Relaxed structures from a DFT study of Cl substituting for Mo at the (114)[1-10] symmetric tilt grain boundary in C11b MoSi2

They can include metastable forms and reference structures, such as a clean host or a free molecule. Learned potentials proposed many of the starting structures, and made any amorphous part.

A periodic cell (1 Cl, 47 Mo and 96 Si atoms), relaxed in r2SCAN with the first 24 atoms held:
144
Lattice="6.792 -5.9819 0 6.792 5.9819 0 0 0 24.0344" pbc="T T T"
Si 7.597 -3.349 0.242
Si 5.333 2.633 0.242
Si 9.861 2.633 0.242
Mo 2.32 -0.952 0.492
Mo 6.848 -0.952 0.492
Mo 11.376 -0.952 0.492
Si 2.655 1.518 0.981
Si 7.183 1.518 0.981
Si 11.711 1.518 0.981
Si 4.716 -1.73 1.651
Si 9.244 -1.73 1.651
Si 6.98 4.252 1.651
Si 2.054 0.121 22.04
Si 6.582 0.121 22.04
Si 11.11 0.121 22.04
Si 6.552 -2.538 22.349
Si 4.288 3.444 22.349
Si 8.816 3.444 22.349
Mo 6.556 -5.119 22.925
Mo 4.292 0.863 22.925
Mo 8.82 0.863 22.925
Si 4.53 -1.563 23.307
Si 9.058 -1.563 23.307
Si 6.794 4.419 23.307
Mo 7.035 -5.213 2.053
Mo 4.773 0.768 2.055
Mo 9.299 0.77 2.059
Si 6.961 -2.648 2.548
Si 4.697 3.334 2.545
Si 9.225 3.332 2.547
Si 2.478 -0.068 2.991
Si 7.007 -0.067 2.997
Si 11.532 -0.065 2.996
Mo 4.726 -3.494 3.504
Mo 9.256 -3.495 3.497
Mo 6.993 2.486 3.501
Si 4.732 -0.924 4.038
Si 9.258 -0.924 4.043
Si 6.994 5.058 4.033
Si 6.989 -4.355 4.468
Si 4.727 1.627 4.469
Si 9.254 1.625 4.479
Mo 2.47 -1.803 4.978
Mo 7 -1.795 4.979
Mo 11.521 -1.796 4.968
Si 2.468 0.746 5.465
Si 6.989 0.756 5.488
Si 11.521 0.759 5.49
Si 6.992 3.329 5.949
Si 9.256 -2.651 5.961
Si 4.729 -2.65 5.958
Mo 0.202 -0.092 6.435
Mo 4.732 -0.092 6.447
Mo 9.253 -0.092 6.481
Si 6.992 -3.522 6.957
Si 4.725 2.469 6.956
Si 9.256 2.478 6.986
Si 2.465 -0.94 7.444
Si 11.524 -0.94 7.432
Si 6.985 -0.942 7.456
Mo 2.448 1.578 7.899
Mo 6.984 1.603 7.943
Mo 11.516 1.605 7.955
Si 6.983 4.191 8.422
Si 4.72 -1.767 8.46
Si 9.258 -1.816 8.476
Si 6.993 -5.259 8.872
Si 4.742 0.742 8.896
Si 9.24 0.761 8.89
Mo 4.716 3.302 9.323
Mo 6.976 -2.698 9.4
Mo 9.237 3.306 9.371
Si 2.482 -0.187 10.016
Si 7.012 -0.151 10.02
Si 11.479 -0.175 9.97
Si 9.303 -3.629 10.197
Si 4.689 -3.446 10.332
Si 7.015 2.496 10.325
Mo 7.023 5.029 10.848
Mo 4.765 -0.871 10.89
Si 9.055 1.416 11.216
Si 6.569 -4.656 11.256
Si 4.541 1.596 11.276
Si 7.799 -2.797 11.788
Cl 9.433 -1.386 11.85
Si 3.725 -2.618 12.299
Si 6.038 3.342 12.281
Mo 2.165 0.998 12.49
Mo 6.688 0.976 12.554
Mo 11.233 0.977 12.574
Si 1.877 -1.486 12.995
Si 6.507 -1.465 13.138
Si 11.166 -1.49 13.308
Si 8.859 1.764 13.623
Si 6.609 -4.214 13.666
Si 4.315 1.76 13.664
Mo 4.303 -0.761 14.075
Mo 6.603 5.261 14.127
Mo 8.864 -0.714 14.168
Si 4.359 -3.314 14.601
Si 8.856 -3.297 14.553
Si 6.636 2.656 14.604
Si 2.092 0.093 15.035
Si 6.601 0.103 15.07
Si 11.134 0.136 15.106
Mo 6.594 -2.466 15.538
Mo 8.863 3.513 15.546
Mo 4.345 3.505 15.574
Si 6.613 -5.037 16.09
Si 4.33 0.935 16.074
Si 8.863 0.953 16.09
Si 4.334 -1.619 16.52
Si 8.867 -1.616 16.537
Si 6.61 4.368 16.537
Mo 2.068 1.807 17.018
Mo 6.587 1.803 17.032
Mo 11.126 1.807 17.041
Si 2.068 -0.759 17.534
Si 6.596 -0.759 17.542
Si 11.124 -0.76 17.556
Si 6.598 -3.335 18.014
Si 4.329 2.638 18.028
Si 8.856 2.651 18.008
Mo 4.325 0.079 18.496
Mo 8.854 0.081 18.51
Mo 13.385 0.082 18.505
Si 4.325 -2.492 19.036
Si 8.853 -2.492 19.035
Si 6.591 3.49 19.038
Si 2.062 0.918 19.497
Si 6.589 0.917 19.502
Si 11.118 0.919 19.506
Mo 2.063 -1.625 19.99
Mo 6.591 -1.627 19.991
Mo 11.12 -1.627 19.995
Si 6.59 -4.224 20.499
Si 4.325 1.755 20.5
Si 8.853 1.759 20.499
Si 4.318 -0.774 20.935
Si 8.846 -0.773 20.938
Si 6.584 5.209 20.937
Mo 4.333 -3.342 21.436
Mo 8.861 -3.343 21.434
Mo 6.596 2.639 21.436

A slab (1 Cl, 47 Mo and 96 Si atoms, net moment 1.3 μB), relaxed in r2SCAN with the first 24 atoms held:
144
Lattice="6.792 -5.9819 0 6.792 5.9819 0 0 0 35.92" pbc="T T F"
Si 2.052 0.13 16.226
Si 6.58 0.13 16.226
Si 11.108 0.13 16.226
Si 6.548 -2.53 16.537
Si 4.284 3.452 16.537
Si 8.812 3.452 16.537
Mo 6.553 -5.111 17.121
Mo 4.289 0.871 17.121
Mo 8.817 0.871 17.121
Si 4.532 -1.551 17.494
Si 9.06 -1.551 17.494
Si 6.796 4.431 17.494
Si 7.612 -3.339 18.455
Si 5.348 2.643 18.455
Si 9.876 2.643 18.455
Mo 2.321 -0.945 18.718
Mo 6.849 -0.945 18.718
Mo 11.377 -0.945 18.718
Si 2.659 1.523 19.21
Si 7.187 1.523 19.21
Si 11.715 1.523 19.21
Si 4.719 -1.729 19.872
Si 9.247 -1.729 19.872
Si 6.983 4.253 19.872
Cl 8.808 -3.348 4.675
Si 3.974 -2.651 6.447
Si 6.408 3.39 6.481
Si 8.149 -2.947 6.606
Mo 11.063 0.936 6.873
Mo 6.582 0.983 6.889
Si 1.99 -1.601 7.325
Si 11.043 -1.58 7.262
Si 6.485 -1.469 7.281
Si 6.505 -4.298 7.689
Si 8.829 1.759 7.662
Si 4.418 1.743 7.782
Mo 4.301 -0.792 8.275
Mo 8.825 -0.808 8.275
Mo 6.566 5.168 8.282
Si 4.335 -3.379 8.767
Si 8.897 -3.322 8.808
Si 6.607 2.602 8.798
Si 2.045 0.044 9.167
Si 11.082 0.067 9.23
Si 6.593 0.08 9.254
Mo 6.572 -2.507 9.709
Mo 4.317 3.473 9.725
Mo 8.843 3.477 9.737
Si 6.578 -5.053 10.205
Si 4.31 0.914 10.237
Si 8.849 0.933 10.206
Si 4.316 -1.644 10.689
Si 8.837 -1.628 10.686
Si 6.589 4.344 10.697
Mo 2.049 1.773 11.188
Mo 6.583 1.772 11.235
Mo 11.105 1.775 11.222
Si 2.052 -0.775 11.692
Si 6.576 -0.786 11.713
Si 11.111 -0.78 11.712
Si 6.573 -3.359 12.178
Si 4.321 2.623 12.189
Si 8.845 2.621 12.193
Mo 4.312 0.064 12.682
Mo 8.842 0.057 12.675
Mo 13.373 0.066 12.679
Si 4.314 -2.506 13.21
Si 8.841 -2.511 13.206
Si 6.58 3.475 13.214
Si 2.05 0.905 13.674
Si 6.579 0.905 13.683
Si 11.105 0.907 13.676
Mo 2.054 -1.632 14.178
Mo 6.581 -1.636 14.175
Mo 11.108 -1.635 14.175
Si 6.582 -4.228 14.679
Si 4.315 1.754 14.681
Si 8.846 1.754 14.681
Si 4.31 -0.774 15.116
Si 8.838 -0.775 15.114
Si 6.576 5.209 15.113
Mo 4.327 -3.343 15.624
Mo 8.854 -3.34 15.623
Mo 6.59 2.639 15.626
Mo 7.046 -5.198 20.284
Mo 4.782 0.784 20.284
Mo 9.31 0.784 20.284
Si 6.972 -2.632 20.782
Si 4.708 3.349 20.782
Si 9.236 3.35 20.782
Si 2.488 -0.047 21.236
Si 7.016 -0.047 21.236
Si 11.544 -0.047 21.236
Mo 4.739 -3.473 21.734
Mo 9.267 -3.473 21.734
Mo 7.003 2.509 21.734
Si 4.746 -0.902 22.273
Si 9.274 -0.902 22.273
Si 7.01 5.08 22.273
Si 7.004 -4.332 22.712
Si 4.74 1.65 22.712
Si 9.268 1.65 22.712
Mo 2.486 -1.769 23.214
Mo 7.014 -1.769 23.214
Mo 11.542 -1.769 23.214
Si 2.48 0.79 23.737
Si 7.008 0.79 23.737
Si 11.536 0.79 23.737
Si 4.748 -2.625 24.199
Si 9.276 -2.625 24.199
Si 7.012 3.357 24.199
Mo 0.218 -0.057 24.69
Mo 4.746 -0.057 24.69
Mo 9.273 -0.057 24.69
Si 7.013 -3.47 25.228
Si 4.749 2.512 25.228
Si 9.277 2.512 25.228
Si 2.482 -0.901 25.708
Si 7.01 -0.901 25.708
Si 11.538 -0.901 25.708
Mo 2.482 1.649 26.192
Mo 7.01 1.649 26.192
Mo 11.538 1.649 26.192
Si 4.745 -1.772 26.679
Si 9.273 -1.772 26.679
Si 7.009 4.21 26.679
Si 7.032 -5.211 27.121
Si 4.768 0.771 27.121
Si 9.296 0.771 27.121
Mo 7.006 -2.631 27.639
Mo 4.742 3.351 27.639
Mo 9.27 3.351 27.639
Si 2.471 -0.079 28.255
Si 6.998 -0.079 28.255
Si 11.526 -0.079 28.255
Si 4.682 -3.392 28.65
Si 9.21 -3.392 28.65
Si 6.946 2.59 28.65
Mo 4.743 -0.885 29.03
Mo 9.271 -0.885 29.03
Mo 7.007 5.096 29.03
Si 6.708 -4.49 29.422
Si 4.444 1.492 29.422
Si 8.972 1.492 29.422

A slab (1 Cl, 47 Mo and 96 Si atoms, net moment 0.8 μB), relaxed in r2SCAN with the first 24 atoms held:
144
Lattice="6.792 -5.9819 0 6.792 5.9819 0 0 0 35.92" pbc="T T F"
Si 2.052 0.13 16.226
Si 6.58 0.13 16.226
Si 11.108 0.13 16.226
Si 6.548 -2.53 16.537
Si 4.284 3.452 16.537
Si 8.812 3.452 16.537
Mo 6.553 -5.111 17.121
Mo 4.289 0.871 17.121
Mo 8.817 0.871 17.121
Si 4.532 -1.551 17.494
Si 9.06 -1.551 17.494
Si 6.796 4.431 17.494
Si 7.612 -3.339 18.455
Si 5.348 2.643 18.455
Si 9.876 2.643 18.455
Mo 2.321 -0.945 18.718
Mo 6.849 -0.945 18.718
Mo 11.377 -0.945 18.718
Si 2.659 1.523 19.21
Si 7.187 1.523 19.21
Si 11.715 1.523 19.21
Si 4.719 -1.729 19.872
Si 9.247 -1.729 19.872
Si 6.983 4.253 19.872
Si 4.021 -2.664 6.495
Si 8.548 -2.664 6.495
Si 6.288 3.319 6.495
Mo 2.046 0.941 6.883
Mo 6.574 0.941 6.883
Mo 11.102 0.941 6.883
Si 1.989 -1.564 7.261
Si 6.516 -1.564 7.262
Si 11.045 -1.564 7.262
Si 6.567 -4.23 7.66
Si 4.303 1.752 7.659
Si 8.831 1.751 7.66
Mo 4.311 -0.801 8.266
Mo 8.839 -0.801 8.266
Mo 6.575 5.181 8.267
Si 4.335 -3.384 8.798
Si 8.863 -3.384 8.798
Si 6.598 2.598 8.798
Si 2.05 0.057 9.235
Si 6.578 0.057 9.235
Si 11.106 0.057 9.235
Mo 6.578 -2.504 9.715
Mo 4.314 3.478 9.715
Mo 8.842 3.478 9.715
Si 6.58 -5.054 10.209
Si 4.316 0.927 10.209
Si 8.844 0.928 10.209
Si 4.318 -1.641 10.687
Si 8.846 -1.641 10.687
Si 6.582 4.341 10.687
Mo 2.05 1.774 11.224
Mo 6.578 1.774 11.224
Mo 11.106 1.774 11.224
Si 2.053 -0.785 11.707
Si 6.58 -0.785 11.707
Si 11.108 -0.785 11.707
Si 6.58 -3.359 12.182
Si 4.316 2.623 12.182
Si 8.844 2.623 12.182
Mo 4.315 0.063 12.678
Mo 8.843 0.063 12.678
Mo 13.371 0.063 12.678
Si 4.314 -2.508 13.21
Si 8.842 -2.508 13.21
Si 6.578 3.474 13.21
Si 2.051 0.905 13.679
Si 6.579 0.905 13.679
Si 11.107 0.905 13.679
Mo 2.054 -1.634 14.178
Mo 6.582 -1.634 14.178
Mo 11.11 -1.634 14.178
Si 6.581 -4.227 14.678
Si 4.317 1.755 14.678
Si 8.845 1.755 14.678
Si 4.311 -0.773 15.113
Si 8.839 -0.773 15.113
Si 6.575 5.209 15.113
Mo 4.327 -3.341 15.626
Mo 8.854 -3.341 15.626
Mo 6.59 2.641 15.626
Mo 7.045 -5.199 20.282
Mo 4.782 0.782 20.278
Mo 9.311 0.783 20.283
Si 6.972 -2.633 20.785
Si 9.237 3.346 20.782
Si 4.705 3.351 20.782
Si 2.488 -0.047 21.234
Si 7.018 -0.049 21.234
Si 11.542 -0.046 21.24
Mo 4.738 -3.476 21.738
Mo 9.265 -3.474 21.733
Mo 7.003 2.504 21.727
Si 4.745 -0.905 22.27
Si 9.271 -0.9 22.287
Si 7.011 5.077 22.27
Si 7.002 -4.332 22.715
Si 9.268 1.646 22.719
Si 4.737 1.651 22.707
Mo 2.487 -1.776 23.211
Mo 7.013 -1.772 23.212
Mo 11.541 -1.767 23.209
Si 2.479 0.79 23.726
Si 6.999 0.783 23.722
Si 11.543 0.79 23.752
Si 4.749 -2.632 24.209
Si 9.273 -2.604 24.228
Si 7.012 3.354 24.189
Mo 0.22 -0.06 24.686
Mo 4.739 -0.063 24.675
Mo 9.277 -0.05 24.716
Si 7.004 -3.464 25.233
Si 4.744 2.513 25.209
Si 9.281 2.489 25.233
Si 2.487 -0.918 25.693
Si 7.02 -0.908 25.715
Si 11.525 -0.905 25.713
Mo 7.001 1.644 26.134
Mo 2.485 1.648 26.162
Mo 11.537 1.638 26.228
Si 4.724 -1.776 26.674
Si 7.028 4.179 26.663
Si 9.285 -1.712 26.837
Si 7.047 -5.246 27.093
Si 4.795 0.748 27.1
Si 9.24 0.833 27.205
Mo 6.993 -2.645 27.631
Mo 4.775 3.323 27.622
Mo 9.271 3.381 27.636
Si 6.99 -0.063 28.197
Si 2.482 0.04 28.169
Si 11.411 -0.221 28.431
Si 9.199 -3.402 28.626
Si 7.028 2.43 28.617
Si 4.694 -3.373 28.665
Mo 4.692 -0.902 29.044
Mo 7.086 4.994 29.022
Si 6.579 -4.601 29.351
Si 4.49 1.534 29.394
Si 2.497 -1.335 30.073
Cl 10.303 -0.133 30.289

A slab (48 Mo and 96 Si atoms), relaxed in r2SCAN with the first 24 atoms held:
144
Lattice="6.792 -5.9819 0 6.792 5.9819 0 0 0 35.92" pbc="T T F"
Si 2.052 0.13 16.226
Si 6.58 0.13 16.226
Si 11.108 0.13 16.226
Si 6.548 -2.53 16.537
Si 4.284 3.452 16.537
Si 8.812 3.452 16.537
Mo 6.553 -5.111 17.121
Mo 4.289 0.871 17.121
Mo 8.817 0.871 17.121
Si 4.532 -1.551 17.494
Si 9.06 -1.551 17.494
Si 6.796 4.431 17.494
Si 7.612 -3.339 18.455
Si 5.348 2.643 18.455
Si 9.876 2.643 18.455
Mo 2.321 -0.945 18.718
Mo 6.849 -0.945 18.718
Mo 11.377 -0.945 18.718
Si 2.659 1.523 19.21
Si 7.187 1.523 19.21
Si 11.715 1.523 19.21
Si 4.719 -1.729 19.872
Si 9.247 -1.729 19.872
Si 6.983 4.253 19.872
Si 4.021 -2.664 6.495
Si 8.548 -2.664 6.495
Si 6.285 3.318 6.495
Mo 2.046 0.941 6.883
Mo 6.574 0.941 6.883
Mo 11.102 0.941 6.883
Si 1.989 -1.564 7.262
Si 6.517 -1.564 7.262
Si 11.045 -1.564 7.262
Si 6.567 -4.23 7.659
Si 4.303 1.752 7.659
Si 8.831 1.751 7.659
Mo 4.311 -0.801 8.266
Mo 8.839 -0.801 8.266
Mo 6.575 5.181 8.266
Si 4.335 -3.384 8.798
Si 8.863 -3.384 8.798
Si 6.599 2.598 8.798
Si 2.05 0.057 9.235
Si 6.578 0.057 9.235
Si 11.106 0.057 9.235
Mo 6.579 -2.504 9.714
Mo 4.315 3.478 9.714
Mo 8.843 3.478 9.715
Si 6.58 -5.055 10.209
Si 4.316 0.927 10.209
Si 8.844 0.927 10.209
Si 4.318 -1.641 10.687
Si 8.846 -1.641 10.687
Si 6.582 4.341 10.687
Mo 2.05 1.774 11.224
Mo 6.578 1.774 11.224
Mo 11.106 1.774 11.224
Si 2.053 -0.785 11.707
Si 6.581 -0.785 11.706
Si 11.109 -0.785 11.707
Si 6.58 -3.359 12.182
Si 4.316 2.623 12.182
Si 8.844 2.623 12.182
Mo 4.315 0.063 12.678
Mo 8.843 0.063 12.678
Mo 13.371 0.063 12.678
Si 4.314 -2.508 13.21
Si 8.842 -2.508 13.21
Si 6.578 3.474 13.21
Si 2.051 0.905 13.679
Si 6.579 0.905 13.679
Si 11.107 0.905 13.679
Mo 2.054 -1.634 14.178
Mo 6.582 -1.634 14.178
Mo 11.11 -1.634 14.178
Si 6.581 -4.227 14.678
Si 4.317 1.755 14.678
Si 8.845 1.755 14.678
Si 4.311 -0.773 15.113
Si 8.839 -0.773 15.113
Si 6.575 5.209 15.113
Mo 4.327 -3.341 15.626
Mo 8.855 -3.341 15.626
Mo 6.591 2.641 15.626
Mo 7.046 -5.199 20.281
Mo 4.781 0.783 20.28
Mo 9.31 0.782 20.283
Si 6.971 -2.632 20.783
Si 4.707 3.35 20.783
Si 9.235 3.346 20.78
Si 2.487 -0.046 21.236
Si 7.016 -0.048 21.236
Si 11.543 -0.048 21.237
Mo 4.738 -3.475 21.73
Mo 9.266 -3.474 21.734
Mo 7.003 2.506 21.729
Si 4.743 -0.904 22.271
Si 9.272 -0.897 22.284
Si 7.01 5.078 22.272
Si 7.001 -4.333 22.712
Si 4.74 1.649 22.711
Si 9.267 1.647 22.717
Mo 2.485 -1.772 23.208
Mo 7.011 -1.771 23.212
Mo 11.543 -1.771 23.211
Si 2.479 0.791 23.735
Si 7.009 0.783 23.739
Si 11.534 0.783 23.739
Si 4.743 -2.63 24.196
Si 9.274 -2.62 24.202
Si 7.013 3.352 24.196
Mo 0.223 -0.058 24.687
Mo 4.741 -0.059 24.687
Mo 9.274 -0.061 24.703
Si 6.999 -3.467 25.227
Si 4.755 2.514 25.227
Si 9.274 2.484 25.227
Si 2.481 -0.933 25.69
Si 7.012 -0.897 25.725
Si 11.533 -0.897 25.724
Mo 7.007 1.641 26.173
Mo 11.538 1.641 26.174
Mo 2.481 1.657 26.191
Si 4.738 -1.789 26.668
Si 9.274 -1.763 26.703
Si 7.017 4.193 26.668
Si 7.011 -5.226 27.111
Si 4.743 0.756 27.111
Si 9.273 0.839 27.271
Mo 6.965 -2.646 27.635
Mo 4.79 3.337 27.634
Mo 9.273 3.378 27.636
Si 2.482 0.013 28.153
Si 7.033 -0.093 28.256
Si 11.513 -0.095 28.255
Si 4.688 -3.457 28.627
Si 7.069 2.522 28.628
Si 9.273 -3.368 28.688
Mo 4.681 -0.934 29.042
Mo 9.272 -0.928 29.023
Mo 7.073 5.046 29.041
Si 6.722 -4.53 29.414
Si 5.025 1.455 29.415
Si 2.481 -1.307 30.087

A slab (1 Cl, 47 Mo and 96 Si atoms, net moment 1.2 μB), relaxed in r2SCAN with the first 24 atoms held:
144
Lattice="6.792 -5.9819 0 6.792 5.9819 0 0 0 35.92" pbc="T T F"
Si 2.052 0.13 16.226
Si 6.58 0.13 16.226
Si 11.108 0.13 16.226
Si 6.548 -2.53 16.537
Si 4.284 3.452 16.537
Si 8.812 3.452 16.537
Mo 6.553 -5.111 17.121
Mo 4.289 0.871 17.121
Mo 8.817 0.871 17.121
Si 4.532 -1.551 17.494
Si 9.06 -1.551 17.494
Si 6.796 4.431 17.494
Si 7.612 -3.339 18.455
Si 5.348 2.643 18.455
Si 9.876 2.643 18.455
Mo 2.321 -0.945 18.718
Mo 6.849 -0.945 18.718
Mo 11.377 -0.945 18.718
Si 2.659 1.523 19.21
Si 7.187 1.523 19.21
Si 11.715 1.523 19.21
Si 4.719 -1.729 19.872
Si 9.247 -1.729 19.872
Si 6.983 4.253 19.872
Cl 11.233 0.08 4.594
Si 8.757 -2.662 6.484
Si 4.207 -2.634 6.496
Si 6.29 3.3 6.489
Mo 11.106 0.925 6.785
Mo 2.043 0.932 6.885
Mo 6.588 0.927 6.882
Si 2.027 -1.589 7.27
Si 6.549 -1.587 7.252
Si 11.062 -1.591 7.278
Si 6.569 -4.222 7.637
Si 8.844 1.769 7.621
Si 4.309 1.738 7.667
Mo 4.313 -0.801 8.294
Mo 8.853 -0.806 8.261
Mo 6.572 5.175 8.267
Si 4.316 -3.384 8.803
Si 8.848 -3.389 8.802
Si 6.604 2.594 8.799
Si 2.049 0.053 9.237
Si 6.578 0.055 9.232
Si 11.113 0.073 9.203
Mo 6.576 -2.506 9.71
Mo 4.315 3.478 9.721
Mo 8.845 3.474 9.713
Si 6.577 -5.056 10.206
Si 4.318 0.929 10.21
Si 8.846 0.927 10.207
Si 4.317 -1.642 10.697
Si 8.847 -1.641 10.683
Si 6.579 4.343 10.684
Mo 2.049 1.773 11.227
Mo 6.582 1.774 11.226
Mo 11.107 1.773 11.227
Si 2.051 -0.787 11.707
Si 6.582 -0.786 11.706
Si 11.108 -0.783 11.701
Si 6.581 -3.361 12.182
Si 4.316 2.621 12.183
Si 8.844 2.621 12.184
Mo 4.315 0.061 12.682
Mo 8.842 0.063 12.678
Mo 13.372 0.063 12.679
Si 4.314 -2.51 13.212
Si 8.842 -2.508 13.209
Si 6.578 3.474 13.209
Si 2.051 0.905 13.68
Si 6.579 0.905 13.679
Si 11.107 0.905 13.678
Mo 2.054 -1.635 14.18
Mo 6.582 -1.635 14.18
Mo 11.11 -1.634 14.179
Si 6.581 -4.227 14.678
Si 4.317 1.755 14.678
Si 8.845 1.755 14.678
Si 4.312 -0.774 15.114
Si 8.84 -0.774 15.113
Si 6.575 5.208 15.113
Mo 4.327 -3.342 15.63
Mo 8.854 -3.341 15.628
Mo 6.591 2.64 15.628
Mo 7.044 -5.198 20.285
Mo 4.783 0.783 20.285
Mo 9.309 0.783 20.29
Si 6.972 -2.632 20.784
Si 9.235 3.349 20.78
Si 4.707 3.35 20.781
Si 2.489 -0.046 21.231
Si 7.018 -0.049 21.235
Si 11.542 -0.047 21.235
Mo 4.736 -3.475 21.74
Mo 9.267 -3.472 21.736
Mo 7.003 2.507 21.736
Si 4.745 -0.901 22.273
Si 9.272 -0.905 22.28
Si 7.009 5.08 22.27
Si 7.005 -4.33 22.711
Si 9.266 1.647 22.717
Si 4.737 1.651 22.711
Mo 2.486 -1.773 23.213
Mo 7.018 -1.766 23.218
Mo 11.535 -1.765 23.215
Si 2.481 0.788 23.727
Si 6.999 0.789 23.735
Si 11.541 0.789 23.739
Si 4.751 -2.623 24.197
Si 9.274 -2.618 24.217
Si 7.008 3.359 24.191
Mo 0.223 -0.057 24.681
Mo 4.743 -0.059 24.686
Mo 9.272 -0.06 24.741
Si 7.018 -3.469 25.225
Si 4.743 2.509 25.222
Si 9.27 2.526 25.222
Si 2.49 -0.897 25.706
Si 7.008 -0.9 25.722
Si 11.532 -0.912 25.699
Mo 2.487 1.646 26.175
Mo 11.547 1.643 26.193
Mo 6.988 1.66 26.164
Si 4.734 -1.769 26.682
Si 7.017 4.219 26.656
Si 9.279 -1.798 26.757
Si 7.04 -5.216 27.125
Si 4.77 0.77 27.14
Si 9.286 0.852 27.091
Mo 7.002 -2.648 27.636
Mo 4.758 3.343 27.649
Mo 9.263 3.35 27.613
Si 6.962 -0.119 28.221
Si 11.626 -0.088 28.191
Si 2.484 -0.07 28.263
Si 9.215 -3.452 28.599
Si 7.022 2.595 28.618
Si 4.667 -3.427 28.672
Mo 4.725 -0.9 29.031
Mo 7.037 5.098 29.014
Si 6.838 -4.463 29.438
Si 8.865 1.081 29.399
Si 4.451 1.494 29.457

A slab (1 Cl, 47 Mo and 96 Si atoms, net moment 0.9 μB), relaxed in r2SCAN with the first 24 atoms held:
144
Lattice="6.792 -5.9819 0 6.792 5.9819 0 0 0 35.92" pbc="T T F"
Si 2.052 0.13 16.226
Si 6.58 0.13 16.226
Si 11.108 0.13 16.226
Si 6.548 -2.53 16.537
Si 4.284 3.452 16.537
Si 8.812 3.452 16.537
Mo 6.553 -5.111 17.121
Mo 4.289 0.871 17.121
Mo 8.817 0.871 17.121
Si 4.532 -1.551 17.494
Si 9.06 -1.551 17.494
Si 6.796 4.431 17.494
Si 7.612 -3.339 18.455
Si 5.348 2.643 18.455
Si 9.876 2.643 18.455
Mo 2.321 -0.945 18.718
Mo 6.849 -0.945 18.718
Mo 11.377 -0.945 18.718
Si 2.659 1.523 19.21
Si 7.187 1.523 19.21
Si 11.715 1.523 19.21
Si 4.719 -1.729 19.872
Si 9.247 -1.729 19.872
Si 6.983 4.253 19.872
Cl 11.412 0.163 4.58
Si 4.079 -2.592 6.428
Si 6.282 3.388 6.465
Si 8.061 -2.979 6.791
Mo 11.02 0.921 6.76
Mo 6.582 0.996 6.88
Si 6.38 -1.407 7.121
Si 2.01 -1.594 7.324
Si 11.012 -1.597 7.287
Si 6.412 -4.4 7.698
Si 8.82 1.766 7.666
Si 4.413 1.741 7.803
Mo 4.293 -0.776 8.303
Mo 8.83 -0.787 8.29
Mo 6.551 5.151 8.292
Si 4.292 -3.37 8.756
Si 6.611 2.6 8.8
Si 8.968 -3.357 8.875
Si 2.03 0.047 9.167
Si 6.58 0.075 9.229
Si 11.078 0.086 9.204
Mo 6.572 -2.516 9.637
Mo 4.329 3.48 9.743
Mo 8.839 3.476 9.736
Si 6.572 -5.06 10.21
Si 4.319 0.914 10.25
Si 8.841 0.935 10.208
Si 4.322 -1.646 10.69
Si 8.84 -1.623 10.682
Si 6.592 4.346 10.705
Mo 2.043 1.774 11.204
Mo 6.585 1.771 11.237
Mo 11.108 1.78 11.219
Si 2.053 -0.775 11.694
Si 6.574 -0.785 11.704
Si 11.111 -0.774 11.714
Si 6.575 -3.354 12.163
Si 4.322 2.624 12.197
Si 8.844 2.621 12.194
Mo 4.312 0.061 12.681
Mo 8.838 0.056 12.671
Mo 13.373 0.069 12.68
Si 4.313 -2.508 13.21
Si 8.84 -2.512 13.209
Si 6.581 3.476 13.216
Si 2.05 0.902 13.682
Si 6.577 0.906 13.682
Si 11.105 0.91 13.674
Mo 2.055 -1.633 14.178
Mo 6.582 -1.635 14.168
Mo 11.107 -1.633 14.176
Si 6.582 -4.226 14.677
Si 4.316 1.753 14.684
Si 8.845 1.754 14.682
Si 4.311 -0.776 15.117
Si 8.839 -0.775 15.114
Si 6.576 5.21 15.114
Mo 4.327 -3.342 15.623
Mo 8.854 -3.34 15.623
Mo 6.59 2.639 15.626
Mo 7.046 -5.198 20.284
Mo 4.782 0.784 20.284
Mo 9.31 0.784 20.284
Si 6.972 -2.633 20.781
Si 4.708 3.349 20.781
Si 9.236 3.349 20.781
Si 2.489 -0.047 21.236
Si 7.016 -0.047 21.236
Si 11.544 -0.047 21.236
Mo 4.739 -3.473 21.733
Mo 9.267 -3.473 21.733
Mo 7.003 2.509 21.733
Si 4.746 -0.902 22.273
Si 9.274 -0.902 22.273
Si 7.01 5.08 22.273
Si 7.004 -4.332 22.712
Si 4.74 1.65 22.712
Si 9.268 1.65 22.712
Mo 2.486 -1.769 23.214
Mo 7.014 -1.769 23.214
Mo 11.542 -1.769 23.214
Si 2.48 0.79 23.737
Si 7.008 0.79 23.737
Si 11.536 0.79 23.737
Si 4.748 -2.625 24.199
Si 9.276 -2.625 24.199
Si 7.012 3.357 24.199
Mo 0.218 -0.057 24.69
Mo 4.746 -0.057 24.69
Mo 9.274 -0.057 24.69
Si 7.013 -3.47 25.228
Si 4.749 2.512 25.228
Si 9.277 2.512 25.228
Si 2.483 -0.901 25.708
Si 7.01 -0.901 25.708
Si 11.538 -0.901 25.708
Mo 2.482 1.649 26.192
Mo 7.01 1.649 26.192
Mo 11.538 1.649 26.192
Si 4.746 -1.772 26.679
Si 9.273 -1.772 26.679
Si 7.01 4.21 26.679
Si 7.032 -5.211 27.121
Si 4.768 0.771 27.121
Si 9.296 0.771 27.121
Mo 7.006 -2.631 27.639
Mo 4.742 3.351 27.639
Mo 9.27 3.351 27.639
Si 2.471 -0.079 28.255
Si 6.999 -0.079 28.255
Si 11.527 -0.079 28.255
Si 4.683 -3.392 28.65
Si 9.21 -3.392 28.65
Si 6.947 2.59 28.65
Mo 4.743 -0.885 29.03
Mo 9.271 -0.885 29.03
Mo 7.007 5.096 29.03
Si 6.708 -4.49 29.422
Si 4.444 1.492 29.422
Si 8.972 1.492 29.422
